Relaxed structures from a DFT study of an O vacancy near the interface of amorphous Hf0.5Zr0.5O2 on amorphous SiO2

They can include metastable forms and reference structures, such as a clean host or a free molecule. Learned potentials proposed many of the starting structures, and made any amorphous part.

A periodic cell (Hf40O299Si70Zr40, charge +1, net moment 1 μB), relaxed in HSE06:
449
Lattice="11 11 0 -11 11 0 0 0 24.4819" pbc="T T T"
Hf -3.06 18.443 0.036
Hf -2.955 7.397 0.14
O 7.096 14.712 0.111
Si -2.869 13.396 0.234
Si 8.078 13.408 0.223
O -3.827 14.722 0.158
Zr 3.317 10.705 0.323
Zr -7.737 10.779 0.33
O 1.253 14.091 0.421
O 0.841 8.621 0.516
O 0.92 19.708 0.537
O 1.165 3.297 0.586
Hf -6.662 7.613 0.915
O 7.116 12.258 0.907
Hf 4.336 7.576 1.013
O -3.835 12.256 0.961
O -1.557 13.816 1.124
O -1.653 2.854 1.162
Zr -0.379 4.703 1.178
O 6.226 8.135 1.21
O -1.883 19.829 1.155
Hf -0.2 21.275 1.245
O -4.747 8.038 1.252
Hf -0.164 10.211 1.254
Zr -0.003 15.474 1.298
O -2.302 5.814 1.405
O -9.473 11.326 1.438
O 1.559 11.278 1.37
O -1.94 8.725 1.454
Zr 7.409 10.156 1.471
Zr -3.641 10.113 1.553
O -2.518 17.262 1.724
O -7.564 9.31 1.913
O 3.543 9.315 1.973
O 9.191 11.261 2.034
O -7.051 11.905 1.965
O 4.017 11.856 1.951
O -1.773 11.184 2.063
Zr 2.282 13.158 2.094
Zr -8.738 13.234 2.175
O 0.514 6.019 2.393
O 0.236 17.267 2.372
O 3.327 17.75 2.434
O -6.701 14.323 2.481
O 4.175 14.314 2.489
O 3.373 6.724 2.573
Hf -5.272 12.912 2.687
Hf 5.696 12.919 2.71
O 1.623 15.123 2.727
O -5.136 10.794 2.904
O 6.038 10.783 2.929
O 0.103 20.069 2.925
O 0.23 9.068 3.03
O 7.413 13.948 3.024
O -3.542 13.959 2.975
Zr -1.57 18.771 2.958
Hf -3.179 4.961 3.052
O 0.35 12.894 3.137
Hf -1.702 1.941 3.221
O 1.945 3.969 3.199
O 7.896 9.071 3.233
Hf -1.691 12.926 3.175
O -1.201 15.197 3.211
Hf -3.2 15.958 3.199
O 0.314 1.903 3.275
O -1.238 4.182 3.299
Hf 1.622 18.722 3.254
Hf 1.649 7.626 3.413
O -3.375 9.214 3.392
O -5.134 5.461 3.457
Zr 3.839 16.047 3.546
Zr 3.803 4.947 3.632
Zr -1.629 8.261 3.55
Zr -7.348 10.527 3.563
Zr 3.816 10.519 3.62
O -5.099 16.454 3.603
O 2.569 12.114 3.993
O -2.79 6.622 4.144
O -8.441 12.15 4.076
Zr 0.341 4.988 4.402
O -2.759 11.586 4.423
Zr 0.255 16.143 4.361
O -2.672 17.611 4.377
O -8.3 8.854 4.484
O 8.276 11.583 4.472
O -0.112 7.072 4.632
O 2.8 8.841 4.568
O -5.554 12.657 4.636
O 5.24 12.69 4.598
O 2.102 17.079 4.589
O -0.161 18.254 4.569
O 2.14 6.049 4.76
Zr 6.977 9.914 4.794
Zr -4.361 10.191 4.879
Hf 1.068 12.89 5.122
O 4.936 10.103 5.187
O -6.367 10.244 5.242
Hf 1.049 1.853 5.272
O -1.042 13.29 5.271
O 3.846 14.936 5.279
O -1.097 2.317 5.402
O -3.532 4.417 5.381
O -4.916 8.258 5.416
O -7.055 14.93 5.401
O -3.415 15.337 5.361
Zr -4.529 6.314 5.463
O 6.242 8.097 5.521
O -1.683 8.951 5.486
O 4.426 17.346 5.503
O 1.275 14.864 5.554
Zr -4.521 17.144 5.624
O 4.458 6.341 5.671
O 0.298 11.112 5.739
O 1.286 3.824 5.752
O 8.898 9.223 5.84
O -10.742 11.134 6.081
O -0.883 16.278 6.076
O -0.926 5.203 6.154
Hf -6.966 8.425 6.158
Hf 4.214 8.415 6.179
Zr -1.799 11.329 6.196
Zr 9.185 11.335 6.275
Hf -6.514 13.174 6.315
Hf 4.444 13.284 6.34
Zr -1.339 18.37 6.271
Zr -1.103 7.245 6.501
Hf 2.722 16.2 6.533
Zr -2.218 3.63 6.576
Zr -2.023 14.622 6.592
Hf 2.801 5.218 6.652
O -3.689 10.616 6.747
O -8.483 12.716 6.725
O 2.482 12.692 6.68
O -3.069 6.731 6.966
O -3.085 17.546 7.126
O 2.949 9.856 7.196
O 8.026 12.753 7.154
O 0.61 8.033 7.275
O -8.368 9.623 7.272
Zr 0.966 10.038 7.267
O -2.626 12.801 7.262
O 0.299 19.017 7.256
O 3.118 18.007 7.435
O -6.149 11.541 7.541
O 5.052 11.623 7.461
O 3.239 7.041 7.613
O -5.077 13.818 7.625
O 5.79 14.107 7.684
Zr 0.704 21.009 7.752
O -6.041 8.845 7.909
O -1.067 10.318 7.852
O 3.435 3.798 8.036
O 1.238 5.504 8.025
O 5.155 8.803 7.971
O 0.09 13.993 8.02
O 3.355 14.793 7.955
O 1.213 16.479 7.98
O 0.096 2.917 8.179
O -5.326 5.901 8.221
O 9.778 10.754 8.282
Zr -4.268 11.896 8.326
O 5.65 5.668 8.406
Zr 6.572 12.37 8.538
O -2.202 15.185 8.535
O -2.331 4.242 8.565
Zr 1.863 13.246 8.604
Zr 1.975 2.295 8.65
O 1.124 11.349 8.776
Hf 1.684 18.316 8.841
Hf -3.326 6.148 8.893
Hf 4.049 10.39 8.902
Hf -7.242 10.47 8.911
O -9.265 11.291 8.944
O -1.286 6.584 9.048
Hf 1.711 7.316 9.023
Hf -3.283 16.959 9.075
Zr -0.215 4.614 9.194
Zr -0.186 15.611 9.241
Hf 4.783 7.355 9.322
Hf -5.848 14.794 9.301
Hf 4.951 15.24 9.33
O -1.297 17.441 9.325
Hf -6.141 7.531 9.392
O 3.541 12.383 9.516
O 3.117 8.709 9.575
O -7.296 12.652 9.592
O 0.445 19.818 9.609
O -7.882 8.575 9.682
O -5.005 10.463 9.662
O 6.089 10.584 9.725
O -2.53 11.992 9.724
O -4.08 7.741 9.771
O 0.421 8.831 9.768
Zr -0.819 10.714 9.831
O 8.294 12.611 9.777
O 6.837 7.596 9.858
O 3.67 16.926 9.999
O 3.302 6.178 10.118
Zr 9.436 11.052 10.247
O -4.885 13.152 10.153
O 5.926 13.491 10.178
O -4.253 4.907 10.303
O 1.417 14.536 10.332
O -4.075 15.517 10.281
O 1.408 3.55 10.406
O 0.799 6.116 10.537
O 1.009 17.2 10.505
Hf -2.94 13.821 10.626
O 8.905 9.114 10.69
Hf -3.078 3.332 10.751
O -1.947 9.264 10.764
O -1.108 14.692 10.924
Zr -0.62 18.64 10.92
O -1.135 3.833 10.964
Zr -0.695 7.58 10.956
Zr -3.974 9.449 11.037
O -0.145 0.948 11.11
Zr 6.888 9.258 11.091
O -0.068 11.942 11.122
O -6.95 14.808 11.111
O 3.941 14.745 11.151
O 4.962 8.298 11.269
O -5.925 8.427 11.347
O 3.835 10.644 11.323
O -7.181 10.715 11.363
Hf 4.204 12.725 11.452
Hf 2.505 5.089 11.568
Hf -6.794 12.767 11.564
Hf 2.541 16.137 11.579
O -2.171 6.567 11.928
O 7.777 10.982 11.924
Hf 0.302 13.643 11.943
Hf 0.257 2.683 11.959
O -2.007 17.532 11.984
Si 4.124 9.342 12.209
Si -6.859 9.405 12.261
O -3.671 10.915 12.279
O 2.404 12.9 12.444
O -8.638 12.982 12.456
O -3.01 13.411 12.514
O 7.945 13.534 12.53
O 0.35 7.713 12.616
O 0.374 18.838 12.598
O 5.623 12.402 12.768
Si 7.207 12.152 12.942
O 7.262 8.12 12.999
O -3.789 8.216 13.036
O -5.485 12.686 13.007
O 1.015 15.379 13.045
O 0.914 4.359 13.106
O -8.087 8.756 13.088
O 2.95 8.758 13.127
Si -3.939 12.24 13.148
O 3.428 16.957 13.146
O 3.372 5.904 13.155
O 5.39 9.719 13.234
Si -2.692 7.033 13.365
Si -2.577 17.998 13.386
O -5.819 9.799 13.481
O 0.274 1.898 13.812
O 0.311 12.947 13.825
Si 1.825 12.444 13.925
Si -9.191 12.461 13.932
O -9.033 10.896 14.07
O 1.901 10.872 14.091
O -3.375 5.849 14.218
Si 0.03 7.556 14.18
Si 6.179 8.62 14.151
Si -4.868 8.71 14.198
Si 0.07 18.617 14.156
O -1.578 7.757 14.298
O -3.292 16.892 14.31
O -1.533 18.814 14.322
O 5.276 7.348 14.442
O 7.601 11.735 14.45
O -1.36 15.204 14.37
O -1.426 4.19 14.46
Si 4.263 6.055 14.474
O -5.676 7.357 14.487
Si -8.707 9.391 14.457
Si 2.267 9.379 14.474
Si 0.235 15.594 14.507
Si 4.293 17.088 14.497
Si 0.17 4.568 14.579
O -3.534 11.959 14.684
O 5.007 15.639 14.724
O -5.939 15.658 14.695
O 0.437 17.172 14.738
O 0.383 6.139 14.841
O 0.929 8.642 14.957
O 2.767 13.148 15.005
O -8.252 13.164 15.018
O 0.942 19.691 14.968
Si -2.699 4.808 15.267
O 7.063 9.31 15.302
O -3.969 9.411 15.343
Si -2.591 15.784 15.272
O -7.666 9.337 15.689
O 3.354 9.355 15.668
Si 7.71 10.776 15.725
Si -3.371 10.866 15.836
O -3.783 14.831 15.842
O 7.154 14.803 15.839
O 0.649 3.835 15.933
O 3.46 6.315 15.87
O 0.707 14.905 15.886
O 3.508 17.357 15.905
Si -5.397 14.946 16.051
Si 5.541 14.905 16.077
O 9.214 10.841 16.343
O -6.067 13.498 16.341
O -1.841 10.903 16.385
O 4.888 13.447 16.373
O -2.089 5.606 16.528
Si -7.598 13.015 16.487
Si 3.338 13.001 16.506
O -1.86 16.445 16.549
O 6.782 11.255 16.941
O 0.241 12.477 16.925
O 0.313 1.374 16.954
O 3.023 11.523 17.048
O -4.258 11.272 17.115
O -7.806 11.532 17.054
Si 0.886 2.897 17.222
Si -7.639 9.948 17.183
Si 3.338 9.959 17.172
Si 0.844 13.98 17.198
Si 4.204 6.22 17.312
O 5.028 15.788 17.347
O -5.91 15.855 17.309
Si 4.286 17.238 17.33
O 2.486 2.916 17.472
O -5.472 7.26 17.51
O 2.44 13.936 17.476
O 5.286 7.398 17.553
Si 10.024 11.575 17.555
Si -1.023 11.671 17.559
O -6.231 9.729 17.88
O 4.751 9.911 17.873
Si -2.075 5.692 18.13
O 2.386 9.053 18.104
Si -2.101 16.714 18.117
O -8.652 9.142 18.151
Si 6.204 10.435 18.191
Si -4.832 10.353 18.289
O -3.402 17.59 18.282
O 9.173 12.707 18.373
O -1.883 12.801 18.369
O 3.106 6.459 18.472
O 0.091 14.512 18.535
O 3.241 17.605 18.501
O 0.168 3.397 18.583
O -0.72 6.41 18.615
O -3.919 9.058 18.62
O 7.025 9.09 18.581
O -3.264 6.558 18.699
Si 6.438 7.58 18.674
O 10.393 10.473 18.686
O -0.6 10.592 18.69
O -0.85 17.502 18.731
O -2.289 4.233 18.771
Si -4.487 7.546 18.759
O -2.367 15.326 18.892
Si -1.305 3.034 19.159
Si 2.602 7.846 19.174
Si -1.355 14.113 19.171
Si 2.612 18.932 19.211
O 6.164 11.425 19.435
O -4.982 11.253 19.6
O 1.23 18.512 19.848
O 1.213 7.566 19.872
Si -0.323 7.174 19.975
Si -0.3 18.161 20.087
O 5.929 7.18 20.161
O -5.166 7.251 20.192
O -1.143 8.548 20.239
Si -1.08 10.156 20.177
Si 9.956 10.156 20.22
O 3.625 8.31 20.352
O -7.438 8.436 20.441
O -1.063 19.556 20.436
O -2.533 10.746 20.548
O 8.496 10.748 20.561
Si 7.093 11.517 20.731
O -1.297 2.873 20.782
Si -3.942 11.482 20.796
O -1.317 13.888 20.789
O -3.754 13.064 20.953
O 7.267 13.084 20.997
O -0.552 6.169 21.231
Si 4.744 7.514 21.215
O -0.022 10.771 21.243
O 0.009 21.894 21.219
Si -6.31 7.607 21.264
O -0.441 17.089 21.305
Si -2.574 2.866 21.783
Si -2.612 13.846 21.77
O 4.044 6.201 21.853
O 3.97 17.279 21.852
O 6.279 10.889 21.955
O -3.125 4.335 22.149
O -4.634 10.943 22.134
O -3.199 15.299 22.148
O -5.585 8.499 22.43
O 5.393 8.454 22.377
O 1.154 12.739 22.591
O 1.041 1.858 22.723
O 1.092 7.457 22.698
Si 0.519 11.233 22.68
Si -10.515 11.321 22.694
O 1.07 18.505 22.731
Si -0.321 6.599 22.775
O 5.274 15.227 22.799
O 2.702 15.034 22.878
O -5.778 15.134 22.924
Si -0.244 17.504 22.869
O 2.622 4.104 22.952
Si 3.938 16.123 23.003
Si 3.923 5.106 23.062
Si 6.077 9.76 23.051
O 1.799 10.187 23.06
O -9.219 10.282 23.064
Si -4.888 9.766 23.169
O -2.372 13.077 23.194
O 8.659 13.104 23.21
Si -4.248 4.639 23.282
O -1.527 7.506 23.293
Si -4.283 15.584 23.321
O -1.549 18.297 23.314
Si 2.092 13.679 23.538
Si 1.669 8.6 23.639
Si 1.673 19.671 23.62
Si 1.96 2.811 23.683
O -4.181 6.176 23.677
O -4.253 17.129 23.686
O -0.204 5.371 23.832
O 7.458 9.393 23.828
O -0.484 10.969 23.893
O 10.464 10.974 23.863
O -7.751 8.604 23.964
O -3.516 9.384 23.962
O -0.021 16.343 23.991
O 3.232 8.545 24.058
O 3.185 12.71 24.236
O 5.205 10.382 24.262
O -7.941 12.821 24.35
O -5.794 10.353 24.387
O 3.971 16.898 24.42
O 3.96 5.902 24.465

A periodic cell (Hf40O299Si70Zr40), relaxed in HSE06:
449
Lattice="11 11 0 -11 11 0 0 0 24.4819" pbc="T T T"
O -3.747 3.847 0.135
O -3.835 14.829 0.095
Hf -2.982 18.462 0.116
Hf -2.979 7.464 0.203
Zr -7.691 10.774 0.237
Si -2.979 13.443 0.207
Si 8.18 13.51 0.233
Zr 3.396 10.785 0.279
O 1.457 3.11 0.444
O 1.332 14.284 0.54
O 0.896 19.675 0.48
O 0.914 8.862 0.689
Hf 4.33 7.598 0.937
O -4.008 12.365 0.916
Hf -6.677 7.618 0.956
O 7.196 12.391 0.954
O -1.504 2.898 1.13
O 6.223 8.069 1.123
O -1.654 13.841 1.094
O -4.8 8.094 1.208
Zr -0.204 15.527 1.181
O -1.887 19.893 1.241
Hf -0.166 21.269 1.184
Zr 0.111 4.502 1.315
O -1.926 8.916 1.335
O -9.426 11.362 1.277
O 1.728 11.352 1.326
Zr 7.383 10.247 1.424
Zr -3.724 10.185 1.46
Hf -0.158 10.526 1.491
O -2.374 17.308 1.798
O -2.496 6.387 1.925
O -7.578 9.293 1.941
O 3.604 9.364 1.919
O -7.045 11.929 1.902
O 4.106 11.953 1.917
O -2.022 11.278 1.97
O 9.24 11.277 1.968
Zr 2.376 13.154 2.089
Zr -8.742 13.174 2.205
O 0.478 6.211 2.33
O 0.688 16.885 2.291
O 3.369 6.772 2.504
O 3.436 17.718 2.537
O -6.818 14.358 2.575
O 4.219 14.418 2.564
O 1.641 4.065 2.842
Hf -5.331 12.966 2.761
Hf 5.752 13.003 2.768
O 5.989 10.877 2.918
O 0.175 20.045 2.897
O -5.155 10.822 2.955
O 0.12 12.339 2.963
O -3.638 14.059 2.987
O 7.469 14.08 3.032
Hf -1.706 1.974 3.145
O 7.622 9.102 3.128
O 0.108 9.175 3.062
Hf -1.786 12.946 3.139
O 0.342 1.857 3.168
O -1.152 4.243 3.239
O -3.45 9.11 3.246
O -1.219 15.196 3.178
Zr -1.682 19.095 3.197
Hf -3.091 5.075 3.345
Hf 1.584 7.74 3.294
Zr -1.722 8.13 3.259
Hf -3.166 16.046 3.262
Hf 1.642 18.635 3.287
O 1.46 14.469 3.361
Zr -7.279 10.494 3.553
Zr 3.855 10.527 3.556
O -5.1 16.513 3.637
Zr 3.891 5.095 3.651
O -5.026 5.518 3.741
Zr 4.015 16.11 3.738
O 2.586 12.059 3.937
O -8.44 12.102 4.04
O 8.203 11.631 4.288
Zr 0.337 5.111 4.385
O -2.846 11.619 4.377
Zr 0.344 15.987 4.367
O -0.113 18.091 4.398
O -0.092 7.189 4.533
O -8.282 8.79 4.535
O 2.786 8.866 4.515
O -2.707 17.644 4.456
O -2.666 6.67 4.561
O 5.294 12.736 4.647
O 2.161 16.982 4.646
O 2.159 6.069 4.674
O -5.689 12.712 4.682
Zr 6.859 9.969 4.791
Zr -4.27 10.021 4.856
Hf 1.104 12.966 4.968
Hf 1.024 1.843 5.173
O -6.282 10.137 5.227
O 4.854 10.155 5.23
O -1.017 13.371 5.169
O -1.878 20.045 5.227
O -1.065 2.296 5.271
O -1.868 9.091 5.313
O 3.879 3.929 5.356
O 3.849 14.893 5.378
O -3.412 15.391 5.442
O -3.395 4.409 5.545
O -4.878 8.131 5.517
O 1.295 3.828 5.62
O 4.431 6.329 5.616
O 6.198 8.119 5.557
O -10.737 11.035 5.721
O 0.272 11.178 5.66
O 4.436 17.29 5.656
O 1.25 14.855 5.824
Zr -4.52 17.171 5.785
Zr -4.497 6.202 5.854
O -0.864 16.285 6.042
O -0.866 5.287 6.106
Zr -1.807 11.332 6.075
Zr 9.114 11.293 6.082
Hf -6.909 8.371 6.183
Hf 4.159 8.408 6.16
Zr -1.288 18.319 6.171
Zr -1.265 7.381 6.251
Hf -6.577 13.224 6.394
Hf 4.426 13.207 6.382
Hf 2.762 5.191 6.606
O 2.417 12.625 6.635
Zr -1.98 14.628 6.601
Hf 2.707 16.152 6.629
Zr -1.965 3.588 6.651
O -3.713 10.638 6.719
O -8.585 12.636 6.717
O 8.182 12.738 7.139
O -2.968 17.707 7.145
O -2.98 6.789 7.198
O 0.456 8.068 7.177
Zr 0.884 10.098 7.182
O -2.621 12.812 7.18
O 0.373 18.984 7.157
O 2.832 9.726 7.333
Zr 0.744 21.001 7.335
O -8.283 9.698 7.415
O 3.187 7.016 7.536
O 4.942 11.548 7.546
O 3.095 18.017 7.488
O -6.147 11.553 7.577
O -5.096 13.872 7.646
O 5.843 13.944 7.673
O -1.144 10.317 7.765
O 9.683 10.312 7.825
O 0.019 3.059 8.013
O 3.415 3.698 7.969
O 1.242 5.507 8.029
O -5.96 8.723 7.952
O 5.097 8.759 7.952
O 3.385 14.694 7.992
O 0.02 14.009 8.1
O 1.219 16.482 8.087
O -5.199 16.74 8.141
O -5.198 5.774 8.167
Zr -4.247 11.943 8.247
Zr 6.684 12.118 8.404
Zr 1.826 13.227 8.549
O -2.212 15.22 8.534
Zr 1.818 2.211 8.602
O -2.244 4.193 8.59
O 0.968 11.39 8.712
O -10.19 11.46 8.74
Hf 1.641 7.407 8.821
Hf 1.636 18.385 8.837
Hf -7.004 10.317 8.996
Hf 4.019 10.318 8.979
Hf -3.222 17.006 9.039
Hf -3.222 6.03 9.061
Zr -0.172 4.624 9.276
Hf -5.91 14.988 9.303
Hf 5.061 15.043 9.322
Zr -0.195 15.601 9.31
O -1.232 6.456 9.374
Hf 4.871 7.348 9.36
Hf -6.12 7.37 9.425
O -1.245 17.449 9.397
O 3.382 12.274 9.54
O -4.948 10.42 9.642
O -7.693 12.237 9.585
O 0.394 19.914 9.59
O -7.841 8.47 9.721
O 3.157 8.498 9.678
O 0.404 8.897 9.682
O 6.057 10.471 9.673
O -2.599 12.08 9.688
O 8.425 12.225 9.723
Zr -0.875 10.747 9.753
Zr 10.012 10.845 9.797
O -4.091 7.595 9.888
O 6.897 7.583 9.857
O 3.808 5.76 10.01
O 3.793 16.768 10.003
O -5.071 13.181 10.123
O 5.969 13.245 10.12
O -4.137 15.583 10.245
O 1.38 3.53 10.34
O -4.17 4.659 10.3
O 1.377 14.53 10.376
O 1.089 6.251 10.529
Hf -3.048 13.854 10.633
O 1.087 17.27 10.562
O -1.945 9.251 10.724
O 9.033 9.265 10.713
Hf 7.982 13.99 10.68
O -1.141 3.71 10.976
Zr -0.581 7.648 11.008
O -1.187 14.644 10.962
Zr -0.598 18.679 10.978
Zr 7.017 9.342 11.062
Zr -3.954 9.366 11.058
O -0.136 11.901 11.114
O -7.036 14.607 11.075
O 3.96 14.621 11.09
O -0.173 0.905 11.194
O 5.073 8.302 11.331
O 3.846 10.559 11.328
O -5.901 8.311 11.378
O -7.114 10.565 11.35
Hf 2.597 5.058 11.513
Hf -6.793 12.64 11.47
Hf 4.156 12.642 11.457
Hf 2.57 16.056 11.528
Hf 0.284 2.611 11.972
O -2.021 6.629 12.047
Hf 0.259 13.591 11.961
O -2.017 17.624 12.005
O -3.678 10.88 12.242
O 7.372 10.894 12.196
Si -6.827 9.29 12.296
Si 4.159 9.283 12.262
O -8.63 12.867 12.428
O 2.358 12.852 12.427
O -3.151 13.405 12.507
O 7.842 13.448 12.523
O 0.397 7.866 12.675
O 0.355 18.879 12.665
O 5.431 12.53 12.932
O 1.002 4.351 13.047
O -5.568 12.552 12.999
O 3.467 5.881 13.091
O -3.733 8.208 13.092
O 7.262 8.183 13.055
O -8.073 8.689 13.128
O 2.948 8.681 13.14
Si -4.004 12.175 13.141
Si 6.998 12.181 13.089
O 0.993 15.317 13.061
O 3.465 16.881 13.092
O 5.238 9.723 13.43
Si -2.602 18.042 13.422
Si -2.588 7.082 13.464
O -5.79 9.732 13.496
O 0.316 1.907 13.847
O 0.299 12.858 13.834
Si -9.162 12.411 13.926
Si 1.831 12.403 13.927
O -9.062 10.84 14.097
O 1.989 10.839 14.113
Si 0.086 7.616 14.229
Si 6.159 8.65 14.204
Si -4.843 8.663 14.24
Si 0.06 18.593 14.217
O -3.298 16.863 14.269
O -1.368 4.176 14.385
O -3.258 5.922 14.358
O -1.509 7.855 14.403
O -1.381 15.155 14.382
O -1.542 18.791 14.398
Si 0.231 4.569 14.504
Si 4.307 6.034 14.454
O -5.662 7.308 14.488
O 5.343 7.301 14.468
Si -8.698 9.344 14.487
Si 2.343 9.343 14.504
Si 0.218 15.546 14.515
Si 4.309 17.038 14.452
O 7.421 11.895 14.618
O -3.532 11.885 14.66
O -5.954 15.607 14.697
O 5.078 15.625 14.689
O 0.418 17.125 14.744
O 0.42 6.145 14.755
O -8.216 13.132 14.995
O 2.767 13.153 14.987
O 0.975 19.625 15.041
O 1.011 8.635 15.056
Si -2.577 4.787 15.299
Si -2.62 15.763 15.254
O -3.971 9.371 15.403
O 7.035 9.364 15.355
O -7.622 9.325 15.69
O 3.424 9.321 15.707
O 3.485 6.312 15.841
Si 7.617 10.843 15.8
O -3.803 14.804 15.838
O 3.461 17.288 15.829
O -3.778 3.839 15.872
O 0.718 3.875 15.874
Si -3.35 10.835 15.854
O 0.674 14.843 15.895
Si -5.418 14.912 16.065
Si 5.602 14.93 16.061
O 9.145 10.925 16.347
O -1.82 10.87 16.418
O -6.088 13.468 16.385
O 4.924 13.483 16.352
Si -7.631 12.998 16.491
Si 3.383 13.012 16.471
O -1.918 16.464 16.526
O -1.816 5.424 16.576
O 0.259 1.45 16.926
O -7.924 11.52 17.04
O 3.119 11.528 17.018
O 0.284 12.406 16.979
O -4.224 11.288 17.125
O 6.716 11.271 17.056
Si 0.863 2.956 17.186
Si -7.658 9.949 17.179
Si 3.354 9.956 17.194
Si 0.869 13.927 17.206
Si 4.233 6.239 17.286
O -5.926 15.843 17.308
O 5.061 15.84 17.306
Si 4.19 17.215 17.282
O 2.459 2.922 17.463
O -5.708 7.373 17.533
O 5.374 7.366 17.514
Si 9.977 11.655 17.537
O 2.471 13.922 17.455
Si -1.001 11.623 17.608
O -6.261 9.854 17.905
O 4.72 9.845 17.985
Si -2.086 5.702 18.139
O -8.652 9.078 18.106
O 2.33 9.101 18.106
Si -2.074 16.705 18.106
O -3.411 6.549 18.26
Si -4.834 10.391 18.299
Si 6.163 10.416 18.285
O 3.143 6.537 18.44
O -1.858 12.779 18.382
O 9.141 12.787 18.372
O 3.084 17.483 18.431
O -3.343 17.593 18.404
O 0.115 3.501 18.519
O -3.972 9.053 18.605
O 7.038 9.094 18.615
O 10.364 10.537 18.642
O 0.138 14.467 18.552
Si -4.562 7.545 18.66
Si 6.465 7.578 18.692
O -0.777 17.478 18.651
O -0.87 6.513 18.795
O -0.615 10.565 18.779
O -2.345 4.309 18.903
O -2.313 15.309 18.871
Si -1.323 3.101 19.168
Si 2.592 7.893 19.17
Si -1.317 14.091 19.176
Si 2.592 18.862 19.16
O 6.092 11.391 19.543
O -4.969 11.286 19.609
O 1.225 7.537 19.879
O 1.218 18.561 19.884
Si -0.322 18.186 20.019
O -5.071 7.16 20.148
Si -0.306 7.194 20.136
O 5.896 7.22 20.163
Si 9.928 10.169 20.161
O -7.365 8.336 20.316
O 3.606 8.392 20.343
Si -1.076 10.195 20.297
O -1.127 19.565 20.309
O -1.066 8.591 20.47
O 8.485 10.776 20.542
O -2.564 10.736 20.601
O -1.259 2.899 20.785
Si -3.952 11.522 20.817
Si 7.097 11.554 20.772
O -1.286 13.873 20.793
O -3.741 13.104 20.92
O 7.298 13.126 20.979
Si -6.238 7.566 21.192
Si 4.722 7.597 21.209
O 0.008 21.843 21.162
O -0.527 17.149 21.254
O -0.422 6.153 21.378
O -0.081 10.916 21.36
Si -2.547 2.911 21.776
O 4.003 6.284 21.818
Si -2.597 13.868 21.753
O 4.056 17.265 21.838
O -3.108 4.382 22.123
O 6.349 10.973 22.059
O -3.123 15.35 22.091
O -4.673 11.016 22.154
O -5.576 8.547 22.312
O 5.39 8.544 22.364
O 1.094 1.798 22.594
Si -10.485 11.271 22.624
O 1.107 12.879 22.708
O 1.118 18.405 22.727
O 2.727 4.046 22.818
Si 0.49 11.36 22.799
O -5.702 15.246 22.792
Si -0.301 17.555 22.809
Si -0.206 6.533 22.947
O 1.093 7.546 22.874
O 2.712 15.116 22.88
O 5.319 15.231 22.878
Si 3.952 5.134 22.977
O -9.219 10.203 22.981
Si 3.988 16.151 23.024
Si -4.881 9.767 23.118
Si 6.146 9.783 23.089
O 1.778 10.305 23.104
O -2.439 13.092 23.183
O 8.686 13.156 23.204
Si -4.221 15.684 23.238
Si -4.193 4.702 23.292
O -1.497 18.463 23.316
Si 2.157 2.671 23.479
O -1.481 7.319 23.462
Si 2.103 13.802 23.604
O -4.142 17.223 23.6
Si 1.687 19.621 23.585
O -4.164 6.239 23.668
Si 1.637 8.745 23.763
O 7.532 9.401 23.84
O 10.494 10.97 23.809
O -3.499 9.376 23.874
O -7.704 12.604 23.893
O -0.228 16.313 23.872
O 0.034 5.31 23.994
O -7.738 8.598 23.961
O 3.244 8.656 24.029
O -0.463 11.128 24.048
O 3.22 12.827 24.239
O 3.959 5.908 24.393
O -5.729 10.299 24.41
O 5.35 10.413 24.363
O 3.978 16.925 24.432
